Relaxed structures from a DFT study of the CsCl-type RuSi(110) / 6.7 F atoms per nm² / CsCl-type RuSi(110) junction

They can include metastable forms and reference structures, such as a clean host or a free molecule. Learned potentials proposed many of the starting structures, and made any amorphous part.

The stack (F4Ru52Si52), relaxed in r2SCAN under constraints:
108
Lattice="7.1372 0 0 2.3791 8.4112 0 0 0 35" pbc="T T F"
Si 3.569 0 6.5
Ru 5.948 0.841 6.5
Si 1.19 1.682 6.5
Ru 3.569 2.523 6.5
Si 5.948 3.364 6.5
Ru 1.19 4.206 6.5
Si 3.569 5.047 6.5
Ru 5.948 5.888 6.5
Si 8.327 6.729 6.5
Ru 3.569 7.57 6.5
Si 0 0 8.56
Ru 2.379 0.841 8.56
Si 4.758 1.682 8.56
Ru 7.137 2.523 8.56
Si 2.379 3.364 8.56
Ru 4.758 4.206 8.56
Si 7.137 5.047 8.56
Ru 2.379 5.888 8.56
Si 4.758 6.729 8.56
Ru 7.137 7.57 8.56
Si 3.575 0 10.613
Ru 5.942 0.838 10.591
Si 1.176 1.692 10.64
Ru 3.566 2.517 10.601
Si 5.944 3.359 10.618
Ru 8.32 4.207 10.597
Si 3.576 5.039 10.642
Ru 5.949 5.879 10.609
Si 8.318 6.735 10.618
Ru 3.578 7.58 10.589
Ru 2.395 0.843 12.648
Ru 7.141 2.502 12.633
Ru 4.725 4.204 12.642
Ru 2.374 5.914 12.605
Ru 7.131 7.592 12.642
Si 7.113 0.003 12.672
Si 4.766 1.715 12.735
Si 2.373 3.373 12.699
Si 7.119 4.992 12.716
Si 4.747 6.738 12.693
Ru 1.29 4.298 14.624
Ru 5.939 5.977 14.64
Ru 5.931 0.812 14.747
Si 1.123 1.627 14.669
Si 3.568 4.992 14.661
Ru 3.522 7.585 14.663
Ru 3.444 2.464 14.791
Si 8.328 6.704 14.85
Si 5.92 8.398 14.811
Si 5.382 2.661 16.02
F 6.023 4.16 16.03
Si 4.819 6.784 16.738
Ru 2.187 0.74 16.841
F 8.027 3.308 16.788
Ru 2.651 5.85 16.759
Ru 7.144 7.475 16.819
Si 9.433 8.389 16.818
Si 2.558 3.394 16.876
F 5.445 2.553 17.653
F 7.078 4.207 18.67
Ru 5.692 5.877 18.83
Si 8.29 6.631 18.777
Si 5.857 8.277 18.811
Si 3.361 4.82 18.871
Ru 5.867 0.625 18.956
Si 1.096 1.486 19.031
Ru 3.314 2.351 18.964
Ru 3.466 7.467 18.957
Si 7.138 4.538 20.352
Ru 2.149 5.631 20.837
Si 4.663 1.522 20.921
Si 2.202 3.179 20.863
Ru 4.627 4.075 20.934
Si 4.668 6.539 20.907
Si 9.365 8.193 20.918
Ru 2.283 0.624 21.027
Ru 7.013 7.377 20.958
Ru 7.045 2.261 21.057
Si 3.448 4.837 22.938
Ru 5.801 0.617 23.036
Si 1.067 1.487 23.009
Ru 3.461 2.332 22.994
Si 5.817 3.212 22.964
Ru 8.219 4.009 23.031
Ru 5.79 5.716 23.046
Si 8.161 6.503 22.956
Ru 3.4 7.34 22.976
Si 5.842 8.194 22.985
Ru 2.246 0.638 25.039
Si 4.625 1.479 25.039
Ru 7.004 2.32 25.039
Si 2.246 3.162 25.039
Ru 4.625 4.003 25.039
Si 7.004 4.844 25.039
Ru 2.246 5.685 25.039
Si 4.625 6.526 25.039
Ru 7.004 7.367 25.039
Si 9.383 8.208 25.039
Ru 5.815 0.638 27.1
Si 1.056 1.479 27.1
Ru 3.435 2.32 27.1
Si 5.815 3.162 27.1
Ru 8.194 4.003 27.1
Si 3.435 4.844 27.1
Ru 5.815 5.685 27.1
Si 8.194 6.526 27.1
Ru 3.435 7.367 27.1
Si 5.815 8.208 27.1

The stack (F4Ru52Si52), relaxed in r2SCAN under constraints:
108
Lattice="7.1372 0 0 2.3791 8.4112 0 0 0 35" pbc="T T F"
Si 3.569 0 6.5
Ru 5.948 0.841 6.5
Si 1.19 1.682 6.5
Ru 3.569 2.523 6.5
Si 5.948 3.364 6.5
Ru 1.19 4.206 6.5
Si 3.569 5.047 6.5
Ru 5.948 5.888 6.5
Si 8.327 6.729 6.5
Ru 3.569 7.57 6.5
Si 0 0 8.56
Ru 2.379 0.841 8.56
Si 4.758 1.682 8.56
Ru 7.137 2.523 8.56
Si 2.379 3.364 8.56
Ru 4.758 4.206 8.56
Si 7.137 5.047 8.56
Ru 2.379 5.888 8.56
Si 4.758 6.729 8.56
Ru 7.137 7.57 8.56
Si 3.58 0.006 10.609
Ru 5.945 0.831 10.582
Si 1.176 1.695 10.639
Ru 3.57 2.514 10.598
Si 5.941 3.355 10.629
Ru 8.321 4.204 10.599
Si 3.571 5.037 10.633
Ru 5.946 5.88 10.596
Si 8.311 6.737 10.609
Ru 3.589 7.59 10.602
Ru 7.14 2.466 12.63
Ru 4.719 4.215 12.624
Ru 2.357 5.922 12.602
Ru 7.113 7.574 12.626
Si 7.104 0.008 12.68
Ru 2.42 0.878 12.672
Si 2.373 3.375 12.705
Si 7.097 5.001 12.719
Si 4.726 6.734 12.672
Si 4.76 1.757 12.796
Ru 1.216 4.273 14.588
Ru 3.536 7.617 14.634
Ru 5.9 0.723 14.741
Si 1.265 1.691 14.697
Si 3.463 5.052 14.685
Ru 5.848 5.934 14.653
Si 3.504 0.024 14.78
Ru 3.668 2.559 14.828
Si 8.213 6.732 14.782
Si 5.409 3.911 15.788
F 6.89 3.193 15.931
Ru 2.354 6.023 16.634
Si 4.656 6.769 16.736
Ru 2.157 0.77 16.821
Ru 6.973 7.543 16.817
Si 9.4 8.406 16.809
Si 4.51 1.502 16.907
F 5.407 4.115 17.432
F 2.986 4.176 17.837
F 7.741 3.628 18.076
Si 0.849 2.099 18.571
Ru 5.907 0.707 18.837
Si 8.24 6.665 18.779
Ru 5.888 5.879 18.936
Ru 3.455 7.385 18.906
Si 5.808 8.281 18.905
Ru 3.296 2.218 18.999
Si 3.596 5.069 19.108
Si 4.659 1.552 20.849
Si 7.023 4.807 20.817
Si 2.211 3.209 20.888
Ru 2.207 5.7 20.918
Si 4.716 6.599 20.936
Si 9.44 8.27 20.881
Ru 2.282 0.607 21.046
Ru 7.059 2.328 20.992
Ru 4.627 4.058 20.958
Ru 7.086 7.447 20.964
Si 3.472 4.867 22.95
Ru 5.844 0.671 23.026
Si 1.078 1.518 22.973
Ru 3.473 2.366 23.002
Si 5.857 3.194 22.973
Ru 8.226 4.047 22.994
Ru 5.858 5.725 22.988
Si 8.215 6.569 22.997
Ru 3.44 7.366 23.016
Si 5.852 8.254 22.978
Ru 2.277 0.67 25.038
Si 4.656 1.511 25.038
Ru 7.035 2.353 25.038
Si 2.277 3.194 25.038
Ru 4.656 4.035 25.038
Si 7.035 4.876 25.038
Ru 2.277 5.717 25.038
Si 4.656 6.558 25.038
Ru 7.035 7.399 25.038
Si 9.414 8.24 25.038
Ru 5.846 0.67 27.098
Si 1.088 1.511 27.098
Ru 3.467 2.353 27.098
Si 5.846 3.194 27.098
Ru 8.225 4.035 27.098
Si 3.467 4.876 27.098
Ru 5.846 5.717 27.098
Si 8.225 6.558 27.098
Ru 3.467 7.399 27.098
Si 5.846 8.24 27.098

The stack (F4Ru52Si52), relaxed in r2SCAN under constraints:
108
Lattice="7.1372 0 0 2.3791 8.4112 0 0 0 35" pbc="T T F"
Si 3.569 0 6.5
Ru 5.948 0.841 6.5
Si 1.19 1.682 6.5
Ru 3.569 2.523 6.5
Si 5.948 3.364 6.5
Ru 1.19 4.206 6.5
Si 3.569 5.047 6.5
Ru 5.948 5.888 6.5
Si 8.327 6.729 6.5
Ru 3.569 7.57 6.5
Si 0 0 8.56
Ru 2.379 0.841 8.56
Si 4.758 1.682 8.56
Ru 7.137 2.523 8.56
Si 2.379 3.364 8.56
Ru 4.758 4.206 8.56
Si 7.137 5.047 8.56
Ru 2.379 5.888 8.56
Si 4.758 6.729 8.56
Ru 7.137 7.57 8.56
Ru 5.944 0.846 10.599
Si 1.179 1.688 10.643
Ru 3.563 2.512 10.61
Si 5.951 3.37 10.618
Ru 1.19 4.21 10.595
Si 3.579 5.049 10.641
Ru 5.958 5.892 10.593
Si 8.322 6.733 10.63
Ru 3.562 7.571 10.588
Si 5.949 8.407 10.618
Ru 7.167 2.522 12.635
Ru 4.75 4.236 12.623
Ru 2.374 5.902 12.632
Ru 7.138 7.586 12.642
Ru 2.37 0.796 12.655
Si 4.817 1.699 12.684
Si 2.39 3.39 12.665
Si 7.101 5.022 12.709
Si 4.76 6.733 12.706
Si 9.509 8.408 12.693
Ru 3.535 2.475 14.621
Ru 5.954 0.797 14.741
Si 1.126 1.677 14.689
Ru 1.301 4.226 14.664
Si 3.602 4.998 14.711
Ru 5.925 6.01 14.691
Ru 3.511 7.535 14.718
Si 3.539 0.011 14.829
Si 8.296 6.699 14.912
F 6.373 3.991 15.904
Si 5.389 2.68 15.956
Si 2.517 3.341 16.556
Ru 2.263 0.847 16.718
Ru 2.559 5.785 16.824
Si 4.787 6.739 16.841
Si 9.461 8.281 16.776
Ru 7.11 7.594 16.863
F 5.121 2.863 17.561
F 7.328 2.201 17.73
F 7.161 4.457 18.237
Si 3.397 0.276 18.836
Ru 3.051 2.964 18.845
Si 8.226 6.986 18.902
Ru 3.441 7.674 18.9
Ru 5.727 0.938 19.008
Si 7.884 3.152 18.962
Si 3.575 5.312 18.975
Ru 5.853 6.18 19.017
Si 6.971 0.242 20.882
Si 4.542 1.945 20.865
Ru 2.203 1.064 20.976
Si 2.149 3.605 21
Ru 4.509 4.429 20.999
Si 6.913 5.236 21.026
Ru 2.144 6.12 20.987
Si 4.616 6.971 20.957
Ru 6.935 2.735 21.053
Ru 6.957 7.81 21.066
Si 3.361 0.251 22.994
Si 0.976 1.902 23.017
Ru 3.348 2.753 23.046
Si 5.726 3.585 23.039
Si 3.377 5.268 23.008
Si 8.121 6.979 23.033
Ru 3.371 7.803 23.032
Ru 5.743 1.079 23.09
Ru 8.124 4.455 23.052
Ru 5.731 6.107 23.056
Si 6.928 0.23 25.091
Ru 2.169 1.071 25.091
Si 4.548 1.912 25.091
Ru 6.928 2.754 25.091
Si 2.169 3.595 25.091
Ru 4.548 4.436 25.091
Si 6.928 5.277 25.091
Ru 2.169 6.118 25.091
Si 4.548 6.959 25.091
Ru 6.928 7.8 25.091
Si 3.359 0.23 27.151
Ru 5.738 1.071 27.151
Si 0.98 1.912 27.151
Ru 3.359 2.754 27.151
Si 5.738 3.595 27.151
Ru 8.117 4.436 27.151
Si 3.359 5.277 27.151
Ru 5.738 6.118 27.151
Si 8.117 6.959 27.151
Ru 3.359 7.8 27.151

The stack (F4Ru52Si52), relaxed in r2SCAN under constraints:
108
Lattice="7.1372 0 0 2.3791 8.4112 0 0 0 35" pbc="T T F"
Si 3.569 0 6.5
Ru 5.948 0.841 6.5
Si 1.19 1.682 6.5
Ru 3.569 2.523 6.5
Si 5.948 3.364 6.5
Ru 1.19 4.206 6.5
Si 3.569 5.047 6.5
Ru 5.948 5.888 6.5
Si 8.327 6.729 6.5
Ru 3.569 7.57 6.5
Si 0 0 8.56
Ru 2.379 0.841 8.56
Si 4.758 1.682 8.56
Ru 7.137 2.523 8.56
Si 2.379 3.364 8.56
Ru 4.758 4.206 8.56
Si 7.137 5.047 8.56
Ru 2.379 5.888 8.56
Si 4.758 6.729 8.56
Ru 7.137 7.57 8.56
Ru 5.947 0.839 10.595
Si 1.186 1.681 10.604
Ru 3.576 2.537 10.607
Si 5.951 3.359 10.62
Ru 8.324 4.199 10.616
Si 3.573 5.048 10.608
Ru 5.949 5.881 10.617
Si 8.329 6.73 10.613
Ru 3.571 7.568 10.585
Si 5.943 8.409 10.611
Ru 2.371 0.846 12.619
Ru 2.409 5.901 12.627
Ru 7.153 7.583 12.641
Si 4.722 1.671 12.676
Ru 7.105 2.501 12.671
Si 2.346 3.376 12.682
Ru 4.769 4.212 12.689
Si 7.155 5.033 12.705
Si 4.752 6.745 12.708
Si 2.386 8.404 12.664
Ru 1.237 4.246 14.612
Ru 5.953 0.834 14.732
Ru 3.563 2.479 14.671
Si 5.867 3.225 14.68
Si 3.577 4.973 14.741
Ru 5.917 5.988 14.669
Ru 3.538 7.649 14.664
Si 5.882 8.384 14.74
Si 8.315 6.698 14.812
Si 1.18 1.69 14.896
F 6.348 3.964 16.085
Si 4.567 1.508 16.588
Ru 2.494 5.962 16.643
Si 4.826 6.664 16.829
Ru 7.15 7.569 16.809
Si 2.382 8.368 16.821
Ru 2.318 0.692 16.891
F 5.31 2.498 17.685
F 3.203 4.075 17.768
F 7.775 3.396 17.988
Si 1.039 1.983 18.702
Si 8.441 6.506 18.803
Ru 6.098 5.781 18.884
Ru 3.662 7.236 18.931
Ru 6.143 0.501 18.985
Si 6.002 8.201 18.955
Ru 3.423 2.152 19.101
Si 3.858 4.91 19.067
Si 7.198 4.661 20.83
Si 4.813 1.396 20.919
Si 2.334 3.053 20.936
Ru 2.404 5.532 20.914
Si 4.907 6.438 20.942
Si 2.484 8.09 20.936
Ru 7.219 2.172 21.046
Ru 4.82 3.914 20.967
Ru 7.262 7.26 21.029
Ru 2.456 0.45 21.086
Si 1.243 1.361 23.016
Ru 3.638 2.222 23.032
Si 6.019 3.047 23.012
Ru 1.262 3.903 23.028
Si 3.649 4.715 22.967
Ru 6.019 5.565 23.03
Si 8.394 6.404 23.025
Ru 3.605 7.211 23.047
Si 6.023 8.09 23.015
Ru 6.004 0.517 23.072
Ru 2.44 0.518 25.074
Si 4.82 1.359 25.074
Ru 7.199 2.201 25.074
Si 2.44 3.042 25.074
Ru 4.82 3.883 25.074
Si 7.199 4.724 25.074
Ru 2.44 5.565 25.074
Si 4.82 6.406 25.074
Ru 7.199 7.247 25.074
Si 2.44 8.088 25.074
Ru 6.009 0.518 27.134
Si 1.251 1.359 27.134
Ru 3.63 2.201 27.134
Si 6.009 3.042 27.134
Ru 1.251 3.883 27.134
Si 3.63 4.724 27.134
Ru 6.009 5.565 27.134
Si 8.388 6.406 27.134
Ru 3.63 7.247 27.134
Si 6.009 8.088 27.134

The stack (F4Ru51Si51), relaxed in r2SCAN under constraints:
106
Lattice="7.1372 0 0 2.3791 8.4112 0 0 0 35" pbc="T T F"
Si 3.569 0 6.5
Ru 5.948 0.841 6.5
Si 1.19 1.682 6.5
Ru 3.569 2.523 6.5
Si 5.948 3.364 6.5
Ru 1.19 4.206 6.5
Si 3.569 5.047 6.5
Ru 5.948 5.888 6.5
Si 8.327 6.729 6.5
Ru 3.569 7.57 6.5
Si 0 0 8.56
Ru 2.379 0.841 8.56
Si 4.758 1.682 8.56
Ru 7.137 2.523 8.56
Si 2.379 3.364 8.56
Ru 4.758 4.206 8.56
Si 7.137 5.047 8.56
Ru 2.379 5.888 8.56
Si 4.758 6.729 8.56
Ru 7.137 7.57 8.56
Ru 5.94 0.845 10.593
Si 1.172 1.689 10.633
Ru 3.562 2.508 10.607
Si 5.943 3.372 10.634
Ru 1.19 4.205 10.588
Si 3.585 5.047 10.647
Ru 5.963 5.893 10.59
Si 8.336 6.726 10.627
Ru 3.566 7.569 10.565
Si 5.95 8.404 10.608
Ru 2.356 0.773 12.617
Ru 7.168 2.509 12.626
Ru 4.747 4.232 12.621
Ru 2.378 5.913 12.611
Ru 7.138 7.583 12.621
Si 4.8 1.738 12.731
Si 2.365 3.412 12.662
Si 7.106 5.004 12.737
Si 4.74 6.713 12.717
Si 2.382 8.4 12.676
Ru 3.514 2.456 14.592
Ru 1.276 4.302 14.621
Ru 5.956 0.792 14.711
Si 1.196 1.683 14.659
Ru 5.91 5.981 14.686
Ru 3.501 7.524 14.715
Si 5.876 8.37 14.723
Si 8.278 6.765 14.814
Si 3.62 4.907 14.86
F 7.056 3.59 16.294
Si 4.578 1.674 16.505
Ru 2.304 0.778 16.711
Si 7.071 0.065 16.82
Ru 2.399 5.945 16.845
Si 4.798 6.733 16.794
Ru 7.113 7.688 16.807
Si 8.215 4.135 17.338
F 5.033 2.748 17.666
F 1.749 2.73 17.812
F 7.086 4.168 18.52
Si 8.275 6.948 18.842
Si 3.453 0.178 18.867
Ru 5.783 0.926 18.945
Si 3.583 5.305 18.854
Ru 3.494 7.707 18.892
Ru 5.894 6.168 18.964
Si 7.064 0.236 20.821
Si 4.625 1.967 20.818
Si 2.268 3.524 20.932
Ru 4.587 4.433 20.942
Ru 2.2 6.035 20.898
Si 4.676 6.953 20.905
Ru 2.316 1.055 20.95
Ru 7.019 2.73 21.023
Si 6.977 5.248 20.997
Ru 7.057 7.774 21.024
Si 3.451 0.239 22.945
Si 3.457 5.25 22.943
Ru 5.823 1.063 23.034
Si 1.047 1.917 22.96
Ru 3.44 2.745 22.999
Si 5.838 3.567 22.958
Ru 8.213 4.45 23.02
Ru 5.808 6.11 23.017
Si 8.212 6.955 22.98
Ru 3.428 7.777 22.966
Si 7.009 0.225 25.036
Ru 2.25 1.066 25.036
Si 4.63 1.907 25.036
Ru 7.009 2.748 25.036
Si 2.25 3.589 25.036
Ru 4.63 4.43 25.036
Si 7.009 5.271 25.036
Ru 2.25 6.112 25.036
Si 4.63 6.954 25.036
Ru 7.009 7.795 25.036
Si 3.44 0.225 27.096
Ru 5.819 1.066 27.096
Si 1.061 1.907 27.096
Ru 3.44 2.748 27.096
Si 5.819 3.589 27.096
Ru 8.198 4.43 27.096
Si 3.44 5.271 27.096
Ru 5.819 6.112 27.096
Si 8.198 6.954 27.096
Ru 3.44 7.795 27.096

The stack (F4Ru52Si52), relaxed in r2SCAN under constraints:
108
Lattice="7.1372 0 0 2.3791 8.4112 0 0 0 35" pbc="T T F"
Si 3.569 0 6.5
Ru 5.948 0.841 6.5
Si 1.19 1.682 6.5
Ru 3.569 2.523 6.5
Si 5.948 3.364 6.5
Ru 1.19 4.206 6.5
Si 3.569 5.047 6.5
Ru 5.948 5.888 6.5
Si 8.327 6.729 6.5
Ru 3.569 7.57 6.5
Si 0 0 8.56
Ru 2.379 0.841 8.56
Si 4.758 1.682 8.56
Ru 7.137 2.523 8.56
Si 2.379 3.364 8.56
Ru 4.758 4.206 8.56
Si 7.137 5.047 8.56
Ru 2.379 5.888 8.56
Si 4.758 6.729 8.56
Ru 7.137 7.57 8.56
Ru 5.943 0.838 10.594
Si 1.182 1.688 10.636
Ru 3.569 2.514 10.603
Si 5.946 3.364 10.618
Ru 1.195 4.217 10.604
Si 3.577 5.044 10.644
Ru 5.944 5.873 10.59
Si 8.315 6.734 10.617
Ru 3.571 7.575 10.596
Si 5.957 8.405 10.606
Ru 2.405 0.834 12.645
Ru 7.163 2.506 12.622
Ru 4.734 4.216 12.638
Ru 2.377 5.929 12.64
Ru 7.11 7.553 12.61
Si 7.109 0.008 12.683
Si 4.786 1.717 12.727
Si 2.385 3.371 12.696
Si 7.083 5.015 12.737
Si 4.757 6.736 12.71
Si 1.176 1.614 14.624
Ru 1.263 4.254 14.629
Si 3.52 5.043 14.64
Ru 5.904 0.733 14.691
Ru 3.525 2.504 14.742
Ru 5.919 6.001 14.68
Ru 3.552 7.608 14.706
Si 3.524 0.035 14.841
Si 8.274 6.704 14.847
F 6.995 3.118 15.924
Si 5.364 2.929 16.06
F 5.452 4.527 16.544
Ru 2.497 5.905 16.724
Si 7.028 0.017 16.811
Si 2.597 3.498 16.752
Si 4.714 6.931 16.825
Ru 7.047 7.582 16.829
Ru 2.094 0.977 16.854
F 5.316 2.456 17.633
F 7.413 3.679 18.188
Si 3.462 0.014 18.815
Si 0.896 2.263 18.787
Si 8.27 6.621 18.758
Ru 5.935 0.688 18.922
Ru 3.261 2.549 18.93
Si 3.456 5 18.857
Ru 5.881 5.945 18.9
Ru 3.48 7.442 18.896
Si 4.651 1.66 20.843
Si 2.163 3.331 20.833
Si 7.003 4.905 20.83
Ru 4.623 4.164 20.916
Ru 2.21 5.79 20.89
Si 4.703 6.665 20.864
Si 9.426 8.339 20.869
Ru 2.289 0.73 20.957
Ru 7.04 2.402 21.018
Ru 7.063 7.513 20.959
Si 5.808 3.306 22.941
Si 3.461 4.959 22.908
Si 5.835 8.347 22.921
Ru 5.81 0.761 23.016
Si 1.069 1.606 22.956
Ru 3.437 2.462 22.964
Ru 8.204 4.154 22.98
Ru 5.826 5.825 22.971
Si 8.2 6.662 22.953
Ru 3.438 7.48 22.968
Ru 2.255 0.768 25.007
Si 4.634 1.609 25.007
Ru 7.013 2.451 25.007
Si 2.255 3.292 25.007
Ru 4.634 4.133 25.007
Si 7.013 4.974 25.007
Ru 2.255 5.815 25.007
Si 4.634 6.656 25.007
Ru 7.013 7.497 25.007
Si 9.392 8.338 25.007
Ru 5.823 0.768 27.068
Si 1.065 1.609 27.068
Ru 3.444 2.451 27.068
Si 5.823 3.292 27.068
Ru 8.202 4.133 27.068
Si 3.444 4.974 27.068
Ru 5.823 5.815 27.068
Si 8.202 6.656 27.068
Ru 3.444 7.497 27.068
Si 5.823 8.338 27.068

The stack (F4Ru51Si51), relaxed in r2SCAN under constraints:
106
Lattice="7.1372 0 0 2.3791 8.4112 0 0 0 35" pbc="T T F"
Si 3.569 0 6.5
Ru 5.948 0.841 6.5
Si 1.19 1.682 6.5
Ru 3.569 2.523 6.5
Si 5.948 3.364 6.5
Ru 1.19 4.206 6.5
Si 3.569 5.047 6.5
Ru 5.948 5.888 6.5
Si 8.327 6.729 6.5
Ru 3.569 7.57 6.5
Si 0 0 8.56
Ru 2.379 0.841 8.56
Si 4.758 1.682 8.56
Ru 7.137 2.523 8.56
Si 2.379 3.364 8.56
Ru 4.758 4.206 8.56
Si 7.137 5.047 8.56
Ru 2.379 5.888 8.56
Si 4.758 6.729 8.56
Ru 7.137 7.57 8.56
Si 3.562 0.001 10.621
Ru 5.941 0.846 10.607
Si 1.179 1.687 10.646
Ru 3.574 2.522 10.594
Si 5.958 3.367 10.634
Ru 8.322 4.202 10.589
Si 3.581 5.046 10.633
Ru 5.964 5.903 10.59
Si 8.32 6.731 10.626
Ru 3.547 7.557 10.562
Ru 2.372 0.777 12.587
Ru 7.182 2.52 12.65
Ru 4.751 4.244 12.604
Ru 2.355 5.897 12.613
Si 0.007 0.017 12.696
Si 4.792 1.718 12.715
Si 2.387 3.383 12.659
Si 4.752 6.732 12.707
Ru 7.145 7.587 12.657
Si 7.133 4.995 12.754
Ru 3.501 2.427 14.574
Ru 5.963 0.838 14.735
Ru 1.331 4.238 14.731
Si 3.586 4.948 14.701
Ru 5.921 5.953 14.666
Ru 3.505 7.548 14.665
Si 8.324 6.729 14.795
Si 5.948 8.383 14.786
Si 1.084 1.796 14.859
Si 5.219 2.647 16.045
F 6.028 4.075 16.072
Ru 2.321 0.727 16.673
Si 7.134 0.096 16.8
Ru 2.575 5.934 16.792
Si 4.866 6.775 16.779
Ru 7.193 7.515 16.774
Si 1.574 3.884 17.082
F 5.106 2.578 17.674
F 2.453 2.68 17.778
F 7.44 3.669 18.057
Si 8.351 6.765 18.748
Si 3.555 0.02 18.773
Si 3.647 5.229 18.824
Ru 5.87 0.78 18.872
Ru 5.973 6.01 18.895
Ru 3.562 7.613 18.882
Si 4.718 1.821 20.748
Si 7.131 0.122 20.768
Si 7.087 5.074 20.843
Ru 2.29 5.885 20.825
Si 4.776 6.811 20.832
Ru 2.422 0.92 20.879
Ru 7.109 2.601 20.934
Si 2.354 3.384 20.861
Ru 4.675 4.282 20.863
Ru 7.145 7.618 20.942
Si 3.547 0.093 22.864
Ru 5.921 0.917 22.945
Si 1.148 1.776 22.873
Ru 3.54 2.602 22.927
Si 5.934 3.428 22.874
Ru 8.305 4.307 22.936
Si 3.553 5.105 22.862
Ru 5.903 5.961 22.931
Si 8.3 6.807 22.899
Ru 3.522 7.634 22.885
Si 7.105 0.079 24.952
Ru 2.347 0.92 24.952
Si 4.726 1.761 24.952
Ru 7.105 2.602 24.952
Si 2.347 3.443 24.952
Ru 4.726 4.284 24.952
Si 7.105 5.126 24.952
Ru 2.347 5.967 24.952
Si 4.726 6.808 24.952
Ru 7.105 7.649 24.952
Si 3.537 0.079 27.012
Ru 5.916 0.92 27.012
Si 1.158 1.761 27.012
Ru 3.537 2.602 27.012
Si 5.916 3.443 27.012
Ru 8.295 4.284 27.012
Si 3.537 5.126 27.012
Ru 5.916 5.967 27.012
Si 8.295 6.808 27.012
Ru 3.537 7.649 27.012

The stack (F4Ru51Si51), relaxed in r2SCAN under constraints:
106
Lattice="7.1372 0 0 2.3791 8.4112 0 0 0 35" pbc="T T F"
Si 3.569 0 6.5
Ru 5.948 0.841 6.5
Si 1.19 1.682 6.5
Ru 3.569 2.523 6.5
Si 5.948 3.364 6.5
Ru 1.19 4.206 6.5
Si 3.569 5.047 6.5
Ru 5.948 5.888 6.5
Si 8.327 6.729 6.5
Ru 3.569 7.57 6.5
Si 0 0 8.56
Ru 2.379 0.841 8.56
Si 4.758 1.682 8.56
Ru 7.137 2.523 8.56
Si 2.379 3.364 8.56
Ru 4.758 4.206 8.56
Si 7.137 5.047 8.56
Ru 2.379 5.888 8.56
Si 4.758 6.729 8.56
Ru 7.137 7.57 8.56
Si 3.575 0.002 10.618
Ru 5.94 0.836 10.583
Si 1.177 1.693 10.641
Ru 3.567 2.523 10.587
Si 5.947 3.358 10.623
Ru 8.321 4.209 10.607
Si 3.583 5.035 10.639
Ru 5.955 5.89 10.593
Si 8.32 6.732 10.609
Ru 3.573 7.575 10.584
Ru 2.404 0.84 12.615
Ru 7.134 2.471 12.631
Ru 4.738 4.217 12.618
Ru 2.379 5.917 12.608
Ru 7.147 7.572 12.621
Si 2.374 3.363 12.71
Si 7.118 4.967 12.736
Si 4.757 6.734 12.693
Si 2.396 8.404 12.652
Si 4.777 1.738 12.76
Ru 1.25 4.262 14.615
Si 3.554 4.988 14.645
Ru 3.556 7.633 14.631
Ru 5.939 0.746 14.734
Si 1.2 1.748 14.715
Ru 3.535 2.439 14.668
Ru 5.904 5.944 14.652
Si 5.943 8.355 14.74
Si 8.305 6.714 14.799
F 4.863 3.151 16.546
Ru 2.518 5.971 16.637
Ru 2.419 0.708 16.727
Si 4.826 6.685 16.744
Si 4.784 1.508 16.802
Ru 7.146 7.507 16.791
Si 2.392 8.374 16.766
F 1.49 2.468 17.774
F 6.848 4.054 17.761
F 3.083 4.152 17.94
Si 7.207 2.676 18.546
Si 3.523 0.048 18.82
Ru 5.906 0.774 18.806
Si 8.383 6.693 18.751
Ru 5.998 5.983 18.893
Ru 3.569 7.5 18.87
Si 3.769 5.148 19.031
Si 4.728 1.767 20.714
Si 0.051 0.026 20.826
Si 7.165 5.003 20.807
Ru 2.454 0.837 20.929
Ru 7.163 2.536 20.882
Si 2.387 3.327 20.907
Ru 2.351 5.821 20.877
Si 4.85 6.767 20.877
Ru 7.217 7.593 20.932
Ru 4.746 4.214 20.969
Si 3.606 0.019 22.909
Si 1.213 1.684 22.928
Si 5.983 3.353 22.936
Ru 1.205 4.202 22.948
Si 3.598 5.038 22.928
Si 8.347 6.737 22.935
Ru 3.584 7.548 22.938
Ru 5.996 0.855 22.955
Ru 3.592 2.519 22.97
Ru 5.986 5.904 22.965
Si 0.028 0.001 24.992
Ru 2.407 0.842 24.992
Si 4.786 1.683 24.992
Ru 7.165 2.524 24.992
Si 2.407 3.365 24.992
Ru 4.786 4.206 24.992
Si 7.165 5.048 24.992
Ru 2.407 5.889 24.992
Si 4.786 6.73 24.992
Ru 7.165 7.571 24.992
Si 3.596 0.001 27.053
Ru 5.976 0.842 27.053
Si 1.217 1.683 27.053
Ru 3.596 2.524 27.053
Si 5.975 3.365 27.053
Ru 1.217 4.206 27.053
Si 3.596 5.048 27.053
Ru 5.976 5.889 27.053
Si 8.355 6.73 27.053
Ru 3.596 7.571 27.053
